Relaxed structures from a DFT study of the aqueous equilibrium [Ce(C3H2O4)(H2O)8]⁺ ⇌ [Ce(C3H2O4)(OH)(H2O)6] + H2O + H⁺; ligand, in any protonation state: malonate

They can include metastable forms and fragments. Learned potentials proposed many of the starting structures.

A dissolved species (3 C, 1 Ce, 16 H and 11 O atoms, charge +1, doublet), relaxed in B3LYP-D4 in a continuum of water:
31
pbc="F F F"
Ce 0.805 0.133 -0.126
O -1.339 1.554 -0.088
C -1.727 0.997 0.985
O -0.88 0.496 1.787
C -3.2 0.797 1.233
C -3.705 -0.528 0.615
O -4.891 -0.842 0.854
O -2.904 -1.214 -0.099
H -3.781 1.615 0.782
H -3.412 0.773 2.312
O 1.965 -0.781 1.99
O 3.347 0.643 -0.408
O 1.984 -1.764 -1.476
O 1.035 1.615 -2.219
O 1.425 2.395 1.004
O -0.944 -0.59 -1.961
O -0.383 -2.129 0.467
H 1.41 -1.219 2.655
H 2.727 -1.368 1.861
H 3.904 -0.147 -0.505
H 3.749 1.147 0.317
H 2.418 -1.503 -2.304
H 1.383 -2.486 -1.72
H 1.919 1.649 -2.619
H 0.44 1.323 -2.927
H 2.09 2.926 0.538
H 0.637 2.96 1.049
H -1.749 -0.757 -1.413
H -0.736 -1.442 -2.376
H -1.34 -1.889 0.393
H -0.247 -2.363 1.398

A dissolved species (3 C, 1 Ce, 18 H and 12 O atoms, charge +1, doublet), relaxed in B3LYP-D4 in a continuum of water:
34
pbc="F F F"
Ce 0.893 -0.025 -0.133
O -1.035 -0.815 1.126
C -1.961 -0.167 1.721
O -1.74 0.77 2.528
C -3.39 -0.55 1.388
C -3.867 -0.099 -0.007
O -5.058 -0.345 -0.296
O -3.048 0.485 -0.79
H -3.484 -1.647 1.413
H -4.085 -0.136 2.132
O -0.858 -0.74 -1.902
O 0.795 -2.689 -0.167
O -0.833 1.935 -0.434
O 0.814 1.427 2.013
O 3.11 1.384 0.125
O 2.419 -1.171 1.643
O 2.721 -1.012 -1.735
O 1.185 1.464 -2.327
H -1.719 -0.384 -1.571
H -0.717 -0.314 -2.762
H 0.618 -3.025 -1.06
H 0.001 -2.918 0.343
H -1.717 1.48 -0.484
H -0.876 2.513 0.342
H -0.105 1.232 2.353
H 1.421 1.103 2.696
H 3.704 1.335 -0.64
H 2.98 2.332 0.285
H 3.282 -0.739 1.748
H 2.615 -2.09 1.402
H 2.657 -0.7 -2.651
H 2.754 -1.98 -1.798
H 2.021 1.955 -2.354
H 0.502 2.132 -2.146

A dissolved species (3 C, 1 Ce, 18 H and 12 O atoms, charge +1, doublet), relaxed in B3LYP-D4 in a continuum of water:
34
pbc="F F F"
Ce 0.169 -0.927 0.114
O 0.589 1.425 0.636
C -0.19 2.335 1.075
O -0.955 2.176 2.061
C -0.215 3.653 0.324
C -1.115 3.634 -0.928
O -1.452 2.51 -1.428
O -1.444 4.741 -1.405
H 0.801 3.891 -0.031
H -0.549 4.468 0.98
O -1.678 -2.725 0.621
O -0.358 -2.37 -2.01
O 2.531 -1.122 -1.001
O 0.196 0.452 -2.147
O -2.14 0.161 -0.305
O -0.971 -0.48 2.413
O 1.179 -3.329 0.5
O 2.025 -0.784 1.968
H -0.305 1.281 -1.942
H 2.138 0.152 2.202
H 0.153 -3.187 -2.129
H -2.416 -2.348 1.125
H 2.5 -1.396 -1.931
H -0.989 0.521 2.423
H 2.098 -3.366 0.807
H -2.686 -0.302 -0.958
H 3.032 -0.291 -1.002
H 0.672 -3.848 1.145
H -1.98 1.067 -0.68
H -0.394 -0.734 3.15
H -2.076 -3.086 -0.187
H -0.17 -1.827 -2.792
H 1.098 0.739 -2.354
H 2.903 -1.082 1.684

A dissolved species with 12 outer waters (3 C, 1 Ce, 42 H and 24 O atoms, charge +1, doublet), relaxed in B3LYP-D4 in a continuum of water:
70
pbc="F F F"
Ce 0.305 0.367 0.264
O -0.663 1.153 -1.823
C -1.614 1.914 -2.189
O -1.63 3.153 -2.003
C -2.808 1.263 -2.89
C -2.705 -0.254 -2.885
O -3.004 -0.856 -1.802
O -2.295 -0.838 -3.922
H -2.851 1.648 -3.919
H -3.72 1.584 -2.365
O 1.818 -0.113 -1.883
O 0.342 1.305 2.757
O -0.553 -1.853 -0.764
O -2.294 0.177 0.589
O -0.068 -1.559 2.146
O 2.281 -1.352 0.556
O -0.581 2.858 0.488
O 2.453 1.803 0.659
H 1.305 -0.254 -2.723
H 2.215 -0.979 -1.693
H 0.936 0.742 3.302
H 0.721 2.206 2.774
H -1.419 -1.663 -1.179
H -0.055 -2.367 -1.44
H -2.706 1.038 0.85
H -2.694 -0.1 -0.275
H -0.982 -1.517 2.524
H -0.049 -2.384 1.635
H 2.261 -1.883 1.365
H 3.228 -1.075 0.451
H 0.042 3.472 0.931
H -0.802 3.213 -0.405
H 2.987 1.418 1.399
H 3.06 1.823 -0.116
O 1.397 3.858 2.069
H 2.017 3.332 1.513
H 1.855 4.675 2.315
O 3.909 0.692 2.701
H 4.292 1.302 3.35
H 3.248 0.15 3.193
O 4.036 1.411 -1.536
H 4.35 2.019 -2.222
H 3.269 0.918 -1.915
O 4.878 -0.509 0.367
H 4.777 0.187 -0.315
H 4.76 -0.042 1.221
O -3.072 2.579 1.647
H -2.194 2.855 1.296
H -2.864 2.237 2.546
O -3.722 -3.496 -1.587
H -3.325 -3.804 -0.759
H -3.479 -2.538 -1.644
O -2.164 1.355 4.009
H -1.252 1.368 3.64
H -2.472 0.449 3.802
O 0.551 -0.85 -4.165
H 0.657 -1.78 -3.868
H -0.419 -0.715 -4.138
O -2.014 -3.564 -3.825
H -2.128 -2.581 -3.905
H -2.595 -3.78 -3.063
O 0.487 -3.312 -2.87
H -0.408 -3.562 -3.229
H 1.021 -4.12 -2.867
O 1.854 -0.715 3.886
H 1.76 -1.003 4.805
H 1.199 -1.23 3.357
O -2.651 -1.186 2.883
H -2.718 -0.783 1.98
H -3.302 -1.903 2.918

A dissolved species with 12 outer waters (3 C, 1 Ce, 42 H and 24 O atoms, charge +1, doublet), relaxed in B3LYP-D4 in a continuum of water:
70
pbc="F F F"
Ce -0.003 0.068 0.266
O -0.941 0.865 -1.831
C -1.967 1.504 -2.211
O -2.135 2.732 -1.995
C -3.038 0.724 -2.969
C -2.824 -0.773 -2.785
O -3.241 -1.295 -1.708
O -2.196 -1.409 -3.679
H -2.967 1.005 -4.031
H -4.026 1.027 -2.596
O 1.413 -0.592 -1.855
O 0.135 0.933 2.695
O -0.97 -2.265 -0.559
O -2.639 0.022 0.625
O -0.658 -1.908 2.118
O 1.978 -1.487 0.814
O -0.92 2.581 0.512
O 2.084 1.623 0.407
H 0.969 -0.453 -2.727
H 1.699 -1.538 -1.874
H 0.82 0.551 3.298
H 0.268 1.892 2.728
H -1.864 -2.053 -0.922
H -0.55 -2.757 -1.291
H -3.073 0.9 0.772
H -3.031 -0.365 -0.195
H -1.514 -1.717 2.574
H -0.891 -2.495 1.373
H 1.988 -1.95 1.677
H 2.913 -1.245 0.628
H -0.227 3.24 0.754
H -1.233 2.829 -0.388
H 2.66 1.411 1.183
H 2.678 1.503 -0.376
O 3.716 0.882 -1.676
H 4.22 0.332 -1.04
H 2.934 0.318 -1.892
O -3.585 2.492 1.297
H -4.015 2.907 0.513
H -2.638 2.731 1.202
O 1.253 4.096 1.201
H 1.488 4.824 0.607
H 1.716 3.301 0.842
O -0.55 -3.504 -3.099
H -1.045 -4.336 -3.079
H -1.213 -2.798 -3.32
O 2.05 -3.237 -2.171
H 2.088 -3.703 -1.323
H 1.159 -3.443 -2.535
O -3.167 -1.267 2.973
H -3.129 -0.759 2.126
H -3.239 -0.596 3.669
O 1.594 -2.639 3.337
H 0.656 -2.534 3.034
H 1.69 -3.544 3.668
O 0.266 -0.345 -4.359
H 0.679 -0.975 -4.968
H -0.646 -0.692 -4.212
O 2.102 -0.165 4.243
H 2.106 -0.044 5.204
H 1.987 -1.134 4.077
O 4.603 -0.656 0.492
H 4.509 -0.066 1.277
H 5.335 -1.26 0.689
O -4.583 3.524 -1.094
H -3.731 3.297 -1.542
H -4.64 4.491 -1.132
O 3.787 1.026 2.476
H 4.281 1.756 2.878
H 3.263 0.61 3.206

A dissolved species with 12 outer waters (3 C, 1 Ce, 36 H and 21 O atoms, charge +1, doublet), relaxed in B3LYP-D4 in a continuum of water:
61
pbc="F F F"
Ce 1.432 1.148 -0.443
O 0.288 2.504 -2.043
C 0.494 2.839 -3.264
O -0.216 3.651 -3.884
C 1.667 2.172 -3.989
C 3.009 2.28 -3.264
O 3.075 1.842 -2.067
O 3.989 2.77 -3.867
H 1.751 2.573 -5.004
H 1.428 1.096 -4.054
O 1.783 -0.571 1.447
O -0.148 2.394 1.11
O -0.685 -1.736 1.575
O -0.804 -0.098 -0.65
O 1.9 -1.042 -1.714
H -0.421 -2.685 1.657
H -0.793 -0.733 0.104
H 2.035 -0.073 2.267
H 1.269 -1.261 -2.417
H -0.164 2.157 2.069
H -1.079 2.285 0.813
H -1.12 -1.441 2.409
H 1.96 -1.847 -1.137
H -1.524 0.543 -0.425
H 0.886 -0.956 1.61
O -2.55 -1.589 -2.217
H -1.815 -1.066 -1.826
H -2.119 -2.292 -2.727
O -3.185 -2.42 0.356
H -3.065 -2.166 -0.591
H -2.317 -2.206 0.762
O 0.081 -4.331 1.3
H -0.744 -4.697 0.889
H 0.296 -4.92 2.039
O -2.047 -0.466 3.573
H -2.848 -0.314 3.014
H -2.365 -0.882 4.389
O 2.396 1.125 3.485
H 1.458 1.335 3.695
H 2.645 1.781 2.802
O -4.024 -0.153 1.696
H -3.904 -0.992 1.184
H -4.969 -0.092 1.902
O -2.674 1.687 0.193
H -3.27 1.111 0.733
H -3.239 2.149 -0.444
O -2.278 -5.057 0.13
H -2.818 -5.686 0.632
H -2.74 -4.19 0.219
O 2.286 -3.003 0.136
H 2.332 -2.255 0.767
H 1.519 -3.53 0.451
O 3.841 3.89 -6.357
H 4.756 4.138 -6.556
H 3.883 3.475 -5.46
O -0.316 1.643 3.741
H -0.97 0.898 3.75
H -0.663 2.31 4.353
O 2.922 2.662 1.121
H 3.86 2.701 0.869
H 2.631 3.588 1.162

A dissolved species with 12 outer waters (3 C, 1 Ce, 36 H and 21 O atoms, charge +1, doublet), relaxed in B3LYP-D4 in a continuum of water:
61
pbc="F F F"
Ce -0.291 -0.372 -0.628
O -1.069 1.835 -1.231
C -0.301 2.801 -1.59
O -0.109 3.817 -0.894
C 0.422 2.642 -2.923
C 1.526 1.581 -2.845
O 1.201 0.42 -2.415
O 2.686 1.889 -3.188
H 0.855 3.597 -3.24
H -0.309 2.301 -3.673
O 1.712 0.698 0.562
O -1.295 0.516 1.573
O 0.33 -2.08 1.061
O -2.734 -1.092 -0.84
O -0.486 -2.225 -2.41
H 0.277 -3.054 0.918
H -2.766 -2.072 -0.802
H 1.628 1.131 1.445
H -1.195 -2.836 -2.113
H -1.089 1.485 1.656
H -0.843 0.075 2.329
H 0.367 -1.86 2.013
H 0.327 -2.788 -2.404
H -3.314 -0.754 -0.119
H 2.445 1.169 0.087
O 0.174 -4.575 0.037
H 0.812 -4.404 -0.698
H 0.431 -5.422 0.43
O -3.197 4.249 1.83
H -3.426 3.671 1.056
H -3.782 3.956 2.544
O -3.624 2.561 -0.29
H -2.719 2.337 -0.602
H -3.907 1.762 0.202
O 3.511 -1.407 0.867
H 3.076 -2.204 1.207
H 2.813 -0.714 0.899
O -0.669 3.169 1.757
H -1.538 3.601 1.94
H -0.456 3.43 0.827
O 1.349 1.85 3.021
H 2.054 2.395 3.401
H 0.642 2.471 2.722
O 3.202 -1.513 -1.912
H 2.553 -0.796 -2.102
H 3.378 -1.454 -0.945
O 1.756 -3.758 -2.066
H 2.369 -2.97 -2.023
H 2.093 -4.331 -2.771
O -3.955 0.214 1.213
H -4.517 -0.093 1.94
H -3.04 0.311 1.574
O 3.87 1.826 -0.663
H 4.571 1.163 -0.566
H 3.64 1.814 -1.618
O -2.281 -3.829 -0.989
H -2.806 -4.558 -1.35
H -1.491 -4.238 -0.562
O 0.32 -0.672 3.474
H 0.806 0.183 3.507
H 0.015 -0.845 4.376

A dissolved species (3 C, 1 Ce, 13 H and 10 O atoms, doublet), relaxed in B3LYP-D4 in a continuum of water:
27
pbc="F F F"
Ce -1.03 0.169 -0.944
O 0.718 -0.938 0.45
C 1.937 -0.568 0.513
O 2.738 -0.652 -0.45
C 2.418 0.017 1.84
C 1.295 0.748 2.578
O 0.881 0.3 3.669
O 0.827 1.799 2.016
H 2.797 -0.814 2.455
H 3.251 0.708 1.646
O -1.719 1.574 1.138
O 0.633 2.14 -0.615
O 1.026 -0.175 -2.538
O -1.25 -2.196 -2.044
O -2.756 -1.215 0.428
O -2.374 0.978 -2.484
H -2.145 -2.572 -2.066
H -2.918 1.278 -3.22
H 0.867 2.079 0.355
H -2.341 1.168 1.761
H -2.689 -1.133 1.392
H 0.917 -0.924 -3.144
H -0.701 -2.877 -1.623
H -0.872 1.7 1.64
H 1.465 2.021 -1.098
H 1.742 -0.445 -1.905
H -2.716 -2.169 0.25

A dissolved species (3 C, 1 Ce, 9 H and 8 O atoms, doublet), relaxed in B3LYP-D4 in a continuum of water:
21
pbc="F F F"
Ce -0.888 0.047 0.439
O -0.492 0.618 -1.865
C 0.389 0.28 -2.733
O 0.328 0.598 -3.936
C 1.59 -0.535 -2.241
C 1.23 -1.827 -1.5
O 0.466 -1.728 -0.477
O 1.705 -2.906 -1.905
H 2.254 -0.761 -3.082
H 2.134 0.103 -1.523
O 0.214 -0.965 2.556
O -2.849 -0.943 0.324
O 0.983 1.877 0.688
O -1.862 1.728 2.196
H 0.557 -1.868 2.462
H -0.312 -0.973 3.372
H -3.744 -1.288 0.236
H 1.015 2.427 1.486
H 1.081 2.496 -0.054
H -1.235 2.203 2.765
H -2.563 1.417 2.791

A dissolved species (3 C, 1 Ce, 15 H and 11 O atoms, doublet), relaxed in B3LYP-D4 in a continuum of water:
30
pbc="F F F"
Ce -0.042 -0.946 0.417
O -0.292 2.635 0.904
C -0.996 2.646 -0.156
O -2.235 2.412 -0.174
C -0.273 2.891 -1.471
C 0.309 1.601 -2.076
O -0.07 0.486 -1.589
O 1.104 1.715 -3.032
H 0.55 3.606 -1.336
H -0.968 3.307 -2.217
O -0.754 0.502 2.478
O 1.809 0.92 0.82
O 2.039 -1.744 -0.933
O 1.58 -1.795 2.271
O -0.838 -3.061 0.862
O -1.215 -2.469 -1.662
O -2.535 -0.278 0.232
H 1.996 -1.461 -1.86
H 1.167 -2.245 3.025
H -0.683 1.396 2.046
H 2.387 1.037 0.051
H -0.53 -2.791 -2.267
H -0.341 -3.753 1.318
H -2.55 0.703 0.101
H -1.155 -3.053 -0.862
H 1.208 1.707 0.818
H 2.18 -2.703 -0.967
H -2.925 -0.651 -0.573
H -0.078 0.5 3.173
H 2.15 -1.113 2.66

A dissolved species (3 C, 1 Ce, 17 H and 12 O atoms, doublet), relaxed in B3LYP-D4 in a continuum of water:
33
pbc="F F F"
Ce -0.25 -0.872 0.199
O 1.26 0.89 -0.734
C 1.01 1.818 -1.57
O 0.434 1.624 -2.672
C 1.417 3.226 -1.177
C 0.609 3.829 -0.011
O 0.959 4.961 0.387
O -0.363 3.167 0.482
H 2.473 3.221 -0.867
H 1.326 3.91 -2.034
O -1.856 1.107 -0.36
O -2.17 -2.802 -0.461
O 0.058 0.943 2.04
O -2.11 -1.303 1.658
O 0.927 -2.954 -0.877
O -0.707 -0.782 -2.384
O 2.281 -1.044 0.953
O 0.045 -2.612 2.274
H -2.069 1.163 -1.303
H -1.33 1.927 -0.155
H -2.48 -2.405 0.398
H -1.898 -3.706 -0.243
H -0.651 0.927 2.701
H -0.039 1.809 1.573
H -2.685 -0.594 1.976
H 1.745 -3.174 -0.405
H 0.407 -3.773 -0.887
H -0.228 -1.481 -2.854
H -0.257 0.075 -2.633
H 2.407 -1.033 1.914
H 2.625 -0.191 0.639
H 0.002 -3.548 2.029
H -0.894 -2.323 2.405

A dissolved species (3 C, 1 Ce, 11 H and 9 O atoms, doublet), relaxed in B3LYP-D4 in a continuum of water:
24
pbc="F F F"
Ce -0.786 1.045 0.698
O 0.719 0.564 -1.118
C 1.465 -0.445 -1.37
O 2.123 -1.058 -0.493
C 1.513 -0.933 -2.803
C 0.401 -1.947 -3.143
O 0.471 -2.492 -4.271
O -0.512 -2.173 -2.293
H 1.398 -0.084 -3.494
H 2.48 -1.414 -3.009
O -1.543 -1.259 -0.043
O 1.208 -0.226 1.871
O -2.251 2.438 -0.148
O 0.498 2.878 1.999
O -1.817 0.231 2.919
H -1.464 -1.974 0.607
H -1.088 -1.584 -0.875
H 1.646 -0.608 1.057
H 0.943 -0.986 2.411
H -2.85 3.071 -0.56
H -0.007 3.626 2.357
H 1.073 2.583 2.724
H -1.194 -0.079 3.596
H -2.425 0.829 3.383

A dissolved species (3 C, 1 Ce, 15 H and 11 O atoms, doublet), relaxed in B3LYP-D4 in a continuum of water:
30
pbc="F F F"
Ce -0.377 -0.908 -0.239
O -1.157 1.412 -0.401
C -1.203 2.33 0.486
O -1.908 2.261 1.521
C -0.29 3.533 0.26
C 1.143 2.992 0.166
O 1.675 2.89 -0.974
O 1.68 2.601 1.244
H -0.384 4.237 1.096
H -0.572 4.023 -0.682
O 1.245 -0.072 1.61
O 1.214 -2.734 -1.266
O 1.659 0.201 -1.476
O -1.859 -2.671 -0.456
O -1.995 -0.438 1.78
O -0.178 -2.919 1.602
O -1.099 -0.656 -2.726
H 2.161 -2.523 -1.303
H 1.436 0.897 1.527
H -1.153 -1.485 -3.228
H -1.89 -3.196 -1.268
H -2.075 0.551 1.812
H -0.854 -3.267 0.971
H 1.749 1.175 -1.324
H -1.665 -0.709 2.65
H 1.165 -3.609 -0.848
H 2.529 -0.173 -1.269
H 0.918 -0.196 2.513
H 0.608 -3.47 1.47
H -0.521 -0.079 -3.25
